Relaxed structures: Pnma CaTiO3(001) on P21/c La2Si2O7(011)

2 cells of CaTiO3(001) on 1 of La2Si2O7(011), with [100] along [100]; the film is strained by +3.6% and −0.4% in the plane and −1.0% along its normal. The learned potential PET-MAD placed the film on the substrate, for up to three pairs of terminations. DFT then relaxed up to 6 Å on each side of the interface, with the rest of the substrate held and the rest of the film rigid, and the same atoms of each slab alone.

The interface (28 Ca, 24 La, 168 O, 24 Si and 28 Ti atoms), relaxed in r2SCAN+rVV10:
272
Lattice="5.4243 0 0 -0.0936 15.7818 0 0 0 53.76" pbc="T T F"
La 4.159 8.813 6.732
La 4.361 2.788 6.938
O 2.598 10.458 6.949
O 1.254 2.454 7.165
O -0.059 10.707 7.308
O 0.51 7.665 7.391
O 4.003 0.796 7.551
La 3.93 12.674 7.941
Si 1.398 10.665 8.042
O 2.923 4.249 8.136
O 0.158 4.462 8.208
Si 1.486 3.535 8.341
O 3.037 7.548 8.256
O 5.3 14.545 8.616
Si 1.482 7.847 8.682
O 1.75 12.05 8.774
Si 4.056 15.571 8.798
O 2.789 14.564 8.931
O 1.398 9.43 9.112
La 4.201 5.778 9.583
O 1.453 2.929 9.883
O 0.997 6.945 9.916
O 4.534 12.316 10.028
O 4.272 0.711 10.146
La 1.281 13.653 10.522
O 3.96 10.018 11.102
Si 1.524 3.777 11.27
O 2.748 4.847 11.268
O 3.736 7.356 11.355
Si 4.138 11.605 11.415
O 0.158 4.639 11.549
Si 4.211 0.273 11.697
O -0.082 15.005 12.047
Si 3.972 8.756 12.092
O 2.79 12.223 12.081
O 2.753 15.262 12.123
La 1.401 6.818 12.247
O -0.044 11.924 12.412
O 1.871 2.879 12.561
O 4.497 1.539 12.652
O 5.337 8.669 12.987
O 2.748 8.839 13.195
La 4.075 3.812 13.386
La 1.358 0.878 13.546
La 4.066 13.662 13.819
La 1.349 10.728 13.979
O 2.677 5.701 14.17
O 0.087 5.87 14.377
O 0.927 13.001 14.713
O 3.553 11.661 14.804
O 0.044 2.616 14.953
La 4.023 7.722 15.118
O 2.578 15.059 15.242
O 2.634 2.317 15.284
Si 1.452 5.784 15.273
O -0.011 15.317 15.318
Si 1.214 14.267 15.667
O 5.299 9.881 15.775
Si 1.278 2.92 15.966
O 1.738 7.153 16.073
Si 3.943 10.743 16.069
O 2.71 9.691 16.178
O 1.448 4.509 16.275
La 4.108 0.986 16.758
O 1.217 13.835 17.23
O 0.888 2.108 17.301
O 4.537 7.585 17.344
O 4.113 11.64 17.415
La 1.317 8.707 17.887
O 3.976 5.184 18.37
O 2.715 0.002 18.466
O 3.686 2.54 18.572
Si 1.388 14.732 18.576
Si 4.147 6.773 18.679
O 0.031 15.594 18.87
Si 4.117 11.208 18.978
O 5.342 10.158 19.327
Si 3.973 3.909 19.372
O 2.79 7.377 19.361
O 2.753 10.415 19.403
La 1.401 1.971 19.527
O 5.38 7.077 19.692
O 1.778 13.814 19.841
O 4.404 12.474 19.932
O 5.337 3.823 20.267
O 2.748 3.993 20.475
La 3.982 14.747 20.666
La 1.264 11.813 20.826
La 4.066 8.816 21.099
La 1.349 5.881 21.259
O 2.677 0.854 21.45
O 0.087 1.024 21.658
O 0.927 8.154 21.993
O 3.553 6.814 22.084
O -0.049 13.551 22.233
La 4.023 2.875 22.398
Si 1.449 0.936 22.536
O 2.578 10.213 22.522
O -0.005 10.485 22.571
O 2.458 13.214 22.743
Si 1.207 9.421 22.93
O 5.295 5.101 23.119
O 1.737 2.332 23.263
O 2.744 4.824 23.35
Si 1.094 13.87 23.346
Si 3.919 5.951 23.398
O 1.327 15.49 23.605
La 3.986 11.824 24.101
O 1.113 8.883 24.442
O 4.587 2.578 24.696
O 0.53 13.266 24.733
O 3.902 6.791 24.802
La 1.283 3.963 24.991
O 2.477 10.861 25.568
Si 1.297 9.751 25.801
O 4.156 0.283 25.919
O 3.197 13.532 25.924
Si 4.008 1.971 26.06
O -0.008 10.718 26.066
O 2.461 2.267 26.323
O 0.042 5.375 26.276
Si 4.032 6.093 26.317
O 2.736 5.148 26.463
La 1.252 12.5 26.833
Si 3.806 14.693 26.826
La 1.14 0.523 26.945
O 1.647 8.793 27.011
O 4.985 2.294 27.307
O 5.22 14.315 27.501
La 1.367 6.719 27.709
O 4.058 6.981 27.685
O 2.825 15.105 28.065
O 0.636 12.341 29.247
O 0.645 0.548 29.265
O 0.587 4.735 29.257
O 0.494 8.365 29.456
Ca 4.837 2.617 29.583
Ca 4.769 10.375 29.894
Ca 4.716 14.417 29.941
O 2.277 2.567 30.005
Ca 4.571 6.543 30.128
O 2.322 10.411 30.095
Ti 1.976 4.433 30.329
O 2.299 6.531 30.314
Ti 2.074 0.556 30.371
Ti 1.967 8.562 30.418
Ti 1.97 12.396 30.461
O 2.127 14.342 30.625
O 3.94 0.742 31.105
O 3.882 4.374 31.144
O 3.867 12.25 31.111
O 3.872 8.613 31.242
O 1.206 0.782 31.92
O 1.149 4.322 31.916
O 1.156 8.675 32.017
O 1.085 12.132 31.973
O 4.959 6.469 32.528
O 4.911 14.359 32.46
Ti 4.815 0.669 32.796
Ti 4.781 4.625 32.774
Ti 4.733 12.543 32.793
Ca 2.344 2.59 32.868
Ca 1.872 6.498 32.946
Ti 4.777 8.546 32.872
Ca 2.337 10.439 32.906
Ca 1.795 14.424 32.997
O 4.74 2.508 33.164
O 4.679 10.411 33.198
O 3.292 0.3 33.908
O 3.244 4.783 33.903
O 3.224 8.175 33.943
O 3.194 12.695 33.903
O 0.559 0.279 34.419
O 0.527 4.79 34.438
O 0.466 12.715 34.441
O 0.489 8.177 34.476
O 2.018 2.556 35.133
O 1.971 10.446 35.133
Ti 2.123 0.583 35.502
Ti 2.099 4.528 35.503
Ca 4.579 6.5 35.455
Ti 2.076 8.474 35.502
Ti 2.053 12.419 35.503
Ca 4.532 14.391 35.455
Ca 5.044 2.556 35.55
Ca 4.998 10.447 35.55
O 2.182 6.501 35.872
O 2.135 14.392 35.872
O 3.715 0.87 36.593
O 3.696 4.241 36.59
O 3.668 8.761 36.593
O 3.649 12.132 36.59
O 1.004 0.871 37.069
O 0.983 4.239 37.068
O 0.957 8.762 37.069
O 0.936 12.13 37.068
O 4.894 6.501 37.789
O 4.847 14.392 37.789
Ca 2.332 2.556 38.11
Ca 2.285 10.447 38.11
Ti 4.836 0.582 38.157
Ti 4.812 4.529 38.158
Ca 1.867 6.5 38.205
Ti 4.789 8.473 38.157
Ti 4.765 12.42 38.158
Ca 1.82 14.391 38.205
O 4.729 2.556 38.527
O 4.683 10.447 38.527
O 3.242 0.295 39.247
O 3.217 4.817 39.246
O 3.195 8.186 39.247
O 3.17 12.708 39.246
O 0.53 0.295 39.724
O 0.504 4.817 39.723
O 0.483 8.186 39.724
O 0.458 12.708 39.723
O 2.018 2.556 40.444
O 1.971 10.446 40.444
Ti 2.123 0.583 40.812
Ti 2.099 4.528 40.813
Ca 4.579 6.5 40.765
Ti 2.076 8.474 40.812
Ti 2.053 12.419 40.813
Ca 4.532 14.391 40.765
Ca 5.044 2.556 40.86
Ca 4.998 10.447 40.86
O 2.182 6.501 41.182
O 2.135 14.392 41.182
O 3.715 0.87 41.903
O 3.696 4.241 41.9
O 3.668 8.761 41.903
O 3.649 12.132 41.9
O 0.999 0.871 42.383
O 0.977 4.238 42.381
O 0.952 8.762 42.383
O 0.931 12.129 42.381
O 4.916 6.495 43.144
O 4.869 14.386 43.144
Ca 2.346 2.56 43.408
Ca 2.299 10.451 43.408
Ti 4.898 0.614 43.503
Ti 4.874 4.544 43.492
Ca 1.893 6.504 43.477
Ti 4.851 8.504 43.503
Ti 4.827 12.434 43.492
Ca 1.846 14.395 43.477
O 4.695 2.552 43.811
O 4.648 10.443 43.811
O 3.131 0.366 44.441
O 3.105 4.742 44.438
O 3.084 8.257 44.441
O 3.058 12.633 44.438
O 0.417 0.421 45.094
O 0.39 4.703 45.091
O 0.37 8.312 45.094
O 0.343 12.594 45.091
O 1.941 2.565 46.001
O 1.894 10.456 46.001
Ti 2.349 0.543 46.06
Ca 4.958 2.567 46.116
Ti 2.323 4.562 46.057
Ti 2.302 8.434 46.06
Ca 4.912 10.458 46.116
Ti 2.276 12.453 46.057
Ca 4.874 6.509 46.288
Ca 4.827 14.399 46.288
O 1.913 6.508 46.379
O 1.867 14.399 46.379
O 3.811 0.654 47.02
O 3.786 4.478 47.019
O 3.764 8.545 47.02
O 3.739 12.369 47.019

The strained slab of Pnma CaTiO3(001) alone (28 Ca, 84 O and 28 Ti atoms), relaxed in r2SCAN+rVV10:
140
Lattice="5.4243 0 0 -0.0936 15.7818 0 0 0 30.72" pbc="T T F"
O 0.467 0.529 6.5
O 0.44 4.588 6.495
O 0.419 8.42 6.501
O 0.392 12.479 6.495
O 2.31 2.559 7.17
O 2.262 10.45 7.17
Ca 4.775 2.567 7.252
Ca 4.728 10.458 7.252
Ca 4.689 6.519 7.411
Ca 4.642 14.41 7.411
Ti 1.922 0.638 7.471
Ti 1.895 4.509 7.469
O 2.262 6.503 7.539
Ti 1.875 8.529 7.471
Ti 1.848 12.4 7.468
O 2.215 14.394 7.538
O 3.851 0.732 8.418
O 3.819 4.376 8.418
O 3.804 8.623 8.418
O 3.772 12.266 8.418
O 1.129 0.806 9.086
O 1.099 4.318 9.079
O 1.083 8.697 9.087
O 1.052 12.21 9.079
O 4.954 6.49 9.717
O 4.906 14.381 9.718
Ti 4.781 0.645 10.042
Ca 2.316 2.589 10.041
Ti 4.756 4.611 10.019
Ti 4.734 8.536 10.042
Ca 2.27 10.48 10.041
Ti 4.709 12.502 10.019
Ca 1.868 6.526 10.103
Ca 1.821 14.417 10.102
O 4.717 2.54 10.363
O 4.671 10.431 10.364
O 3.252 0.296 11.125
O 3.218 4.823 11.117
O 3.206 8.187 11.126
O 3.171 12.714 11.117
O 0.531 0.307 11.634
O 0.5 4.802 11.639
O 0.484 8.198 11.635
O 0.454 12.693 11.639
O 2.002 2.565 12.331
O 1.955 10.456 12.331
Ti 2.108 0.593 12.699
Ca 5.029 2.566 12.748
Ti 2.084 4.538 12.7
Ca 4.564 6.51 12.652
Ti 2.061 8.484 12.699
Ca 4.982 10.457 12.748
Ti 2.037 12.429 12.7
Ca 4.517 14.401 12.652
O 2.166 6.511 13.069
O 2.119 14.402 13.069
O 3.7 0.88 13.79
O 3.68 4.251 13.787
O 3.653 8.771 13.79
O 3.633 12.142 13.787
O 0.988 0.881 14.266
O 0.967 4.249 14.265
O 0.941 8.772 14.266
O 0.92 12.14 14.265
O 4.879 6.511 14.986
O 4.832 14.402 14.986
Ca 2.317 2.566 15.307
Ca 2.27 10.457 15.307
Ti 4.82 0.592 15.355
Ti 4.796 4.539 15.355
Ca 1.852 6.51 15.402
Ti 4.773 8.483 15.355
Ti 4.749 12.43 15.355
Ca 1.805 14.401 15.402
O 4.714 2.566 15.724
O 4.667 10.457 15.724
O 3.226 0.305 16.444
O 3.201 4.827 16.443
O 3.179 8.196 16.444
O 3.155 12.718 16.443
O 0.514 0.305 16.921
O 0.489 4.827 16.921
O 0.468 8.196 16.921
O 0.442 12.718 16.921
O 2.002 2.565 17.641
O 1.955 10.456 17.641
Ti 2.108 0.593 18.009
Ti 2.084 4.538 18.01
Ca 4.564 6.51 17.962
Ti 2.061 8.484 18.009
Ti 2.037 12.429 18.01
Ca 4.517 14.401 17.962
Ca 5.029 2.566 18.058
Ca 4.982 10.457 18.058
O 2.166 6.511 18.379
O 2.119 14.402 18.379
O 3.7 0.88 19.1
O 3.68 4.251 19.097
O 3.653 8.771 19.1
O 3.633 12.142 19.097
O 0.983 0.881 19.58
O 0.962 4.248 19.578
O 0.936 8.772 19.58
O 0.915 12.139 19.578
O 4.9 6.505 20.341
O 4.854 14.396 20.341
Ca 2.331 2.57 20.605
Ca 2.284 10.461 20.605
Ti 4.883 0.624 20.7
Ti 4.858 4.553 20.69
Ca 1.877 6.514 20.674
Ti 4.836 8.514 20.7
Ti 4.811 12.444 20.69
Ca 1.831 14.405 20.674
O 4.679 2.562 21.008
O 4.633 10.453 21.008
O 3.115 0.376 21.639
O 3.089 4.752 21.635
O 3.068 8.267 21.639
O 3.042 12.643 21.635
O 0.401 0.431 22.291
O 0.374 4.713 22.288
O 0.354 8.322 22.291
O 0.328 12.604 22.288
O 1.926 2.575 23.198
O 1.879 10.466 23.198
Ti 2.333 0.553 23.258
Ca 4.943 2.577 23.314
Ti 2.308 4.572 23.254
Ti 2.287 8.444 23.258
Ca 4.896 10.468 23.314
Ti 2.261 12.463 23.254
Ca 4.859 6.518 23.485
Ca 4.812 14.409 23.485
O 1.898 6.518 23.577
O 1.851 14.409 23.577
O 3.795 0.664 24.217
O 3.77 4.488 24.216
O 3.748 8.555 24.217
O 3.723 12.379 24.216
